Relaxed structures: I4/mmm In(001) on Pnnm Zr2Se(100)

11 cells of In(001) on 2 of Zr2Se(100), with [210] along [001]; the film is strained by −0.2% and −4.7% in the plane and +5.4% along its normal. The learned potential PET-MAD placed the film on the substrate, for up to three pairs of terminations. DFT then relaxed up to 6 Å on each side of the interface, with the rest of the substrate held and the rest of the film rigid, and the same atoms of each slab alone.

The interface (In55Se24Zr48), relaxed in r2SCAN+rVV10:
127
Lattice="-7.2359 0 0 -3.618 -15.8186 0 0 0 38.4" pbc="T T F"
Se -5.428 -6.707 7.102
Se -1.81 -6.707 7.102
Se -9.046 -10.34 7.902
Se -5.428 -10.34 7.902
Zr -7.237 -4.875 7.973
Zr -3.619 -4.875 7.973
Zr -7.237 -8.323 8.458
Zr -3.619 -8.323 8.458
Zr -7.241 -1.181 8.889
Zr -3.623 -1.181 8.889
Zr -9.046 -14.548 9.246
Zr -5.428 -14.548 9.246
Se -5.429 -3.284 9.248
Se -1.811 -3.284 9.248
Zr -7.237 -11.819 9.333
Zr -3.619 -11.819 9.333
Zr -5.428 -6.189 9.924
Zr -1.81 -6.189 9.924
Zr -9.048 -9.669 10.68
Zr -5.43 -9.669 10.68
Se -9.046 -12.539 11.244
Se -5.428 -12.539 11.244
Zr -7.24 -3.909 11.291
Zr -3.622 -3.909 11.291
Zr -5.427 -1.26 11.326
Zr -1.809 -1.26 11.326
Zr -7.235 -14.601 11.771
Zr -3.617 -14.601 11.771
Zr -7.239 -7.528 12.158
Zr -3.622 -7.528 12.158
Se -5.43 -5.502 12.603
Se -1.812 -5.502 12.603
Zr -7.236 -11.129 12.808
Zr -3.618 -11.129 12.808
Se -7.236 -1.264 13.383
Se -3.618 -1.264 13.383
Se -9.045 -9.173 13.484
Se -5.427 -9.173 13.484
Zr -5.427 -3.22 14.059
Zr -1.809 -3.22 14.059
Se -7.236 -13.431 14.231
Se -3.618 -13.432 14.232
Zr -9.045 -15.434 14.654
Zr -5.427 -15.433 14.655
Zr -5.421 -6.705 15.075
Zr -1.817 -6.711 15.088
Zr -9.047 -11.825 15.572
Zr -5.426 -11.827 15.577
Zr -7.246 -9.193 15.572
Zr -3.615 -9.191 15.575
Se -7.241 -4.627 15.603
Se -3.609 -4.625 15.608
Zr -7.241 -1.729 16.144
Zr -3.608 -1.729 16.136
Zr -7.24 -14.074 16.925
Zr -3.614 -14.075 16.925
Se -7.242 -11.264 17.528
Se -3.612 -11.262 17.538
Zr -5.422 -3.911 17.512
Zr -7.187 -6.677 17.637
Zr -1.809 -3.929 17.555
Zr -3.674 -6.636 17.699
Zr -9.05 -9.252 18.308
Zr -5.42 -9.316 18.276
Zr -5.423 -0.382 18.341
Zr -1.806 -0.377 18.389
Se -7.221 -2.369 18.901
Se -3.608 -2.39 18.892
Zr -9.047 -12.682 19.104
Zr -5.428 -12.665 19.137
Se -7.248 -14.65 19.709
Se -3.599 -14.642 19.717
In -1.703 -5.783 19.912
In -5.606 -5.383 20.08
In -7.023 -7.984 20.562
In -3.828 -7.995 20.564
In -7.367 -10.811 20.71
In -3.562 -10.896 20.806
In -4.521 -2.232 21.841
In -7.647 -3.726 21.905
In -1.637 -0.785 21.9
In -3.463 -5.288 22.233
In -5.674 -12.787 22.311
In -8.987 -12.91 22.573
In -9.05 -8.547 22.851
In -5.442 -7.737 23.352
In -7.463 -15.274 23.845
In -6.822 -10.474 23.897
In -3.577 -10.726 24.01
In -6.531 -1.477 23.99
In -4.063 -14.469 24.066
In -8.509 -5.981 24.234
In -5.647 -4.657 24.19
In -2.5 -2.793 24.237
In -9.651 -15.315 26.548
In -6.691 -13.877 26.548
In -3.731 -12.439 26.548
In -8.007 -11.001 26.548
In -5.046 -9.563 26.548
In -2.086 -8.125 26.548
In -6.362 -6.687 26.548
In -3.402 -5.249 26.548
In -7.678 -3.811 26.548
In -4.718 -2.373 26.548
In -1.757 -0.935 26.548
In -4.553 -14.603 28.987
In -8.829 -13.165 28.987
In -5.868 -11.727 28.987
In -2.908 -10.289 28.987
In -7.184 -8.851 28.987
In -4.224 -7.413 28.987
In -8.5 -5.975 28.987
In -5.539 -4.537 28.987
In -2.579 -3.099 28.987
In -6.855 -1.661 28.987
In -3.895 -0.223 28.987
In -9.651 -15.316 31.435
In -6.691 -13.878 31.435
In -3.73 -12.44 31.435
In -8.006 -11.002 31.435
In -5.046 -9.564 31.435
In -2.086 -8.126 31.435
In -6.362 -6.688 31.435
In -3.401 -5.25 31.435
In -7.677 -3.812 31.435
In -4.717 -2.374 31.435
In -1.757 -0.936 31.435

The strained slab of I4/mmm In(001) alone (In55), relaxed in r2SCAN+rVV10:
55
Lattice="-7.2359 0 0 -3.618 -15.8186 0 0 0 23.04" pbc="T T F"
In -9.498 -15.231 6.569
In -6.536 -13.794 6.572
In -3.571 -12.354 6.574
In -7.847 -10.914 6.571
In -4.888 -9.481 6.572
In -1.932 -8.039 6.575
In -6.204 -6.604 6.567
In -3.243 -5.161 6.568
In -7.522 -3.727 6.574
In -4.56 -2.286 6.569
In -1.598 -0.85 6.571
In -4.396 -14.511 9.025
In -8.671 -13.076 9.022
In -5.711 -11.636 9.023
In -2.749 -10.198 9.026
In -7.024 -8.758 9.023
In -4.067 -7.319 9.022
In -8.341 -5.884 9.022
In -5.383 -4.446 9.02
In -2.425 -3.009 9.025
In -6.696 -1.568 9.024
In -3.737 -0.133 9.021
In -9.488 -15.217 11.518
In -6.528 -13.779 11.518
In -3.568 -12.341 11.518
In -7.844 -10.903 11.518
In -4.884 -9.464 11.518
In -1.923 -8.026 11.518
In -6.199 -6.588 11.518
In -3.239 -5.15 11.518
In -7.515 -3.712 11.518
In -4.555 -2.274 11.518
In -1.595 -0.836 11.518
In -4.39 -14.505 13.958
In -8.666 -13.067 13.958
In -5.706 -11.629 13.958
In -2.745 -10.19 13.958
In -7.021 -8.752 13.958
In -4.061 -7.314 13.958
In -8.337 -5.876 13.958
In -5.377 -4.438 13.958
In -2.417 -3 13.958
In -6.692 -1.562 13.958
In -3.732 -0.124 13.958
In -9.488 -15.218 16.406
In -6.528 -13.78 16.406
In -3.567 -12.342 16.406
In -7.843 -10.904 16.406
In -4.883 -9.466 16.406
In -1.923 -8.028 16.406
In -6.199 -6.589 16.406
In -3.239 -5.151 16.406
In -7.514 -3.713 16.406
In -4.554 -2.275 16.406
In -1.594 -0.837 16.406
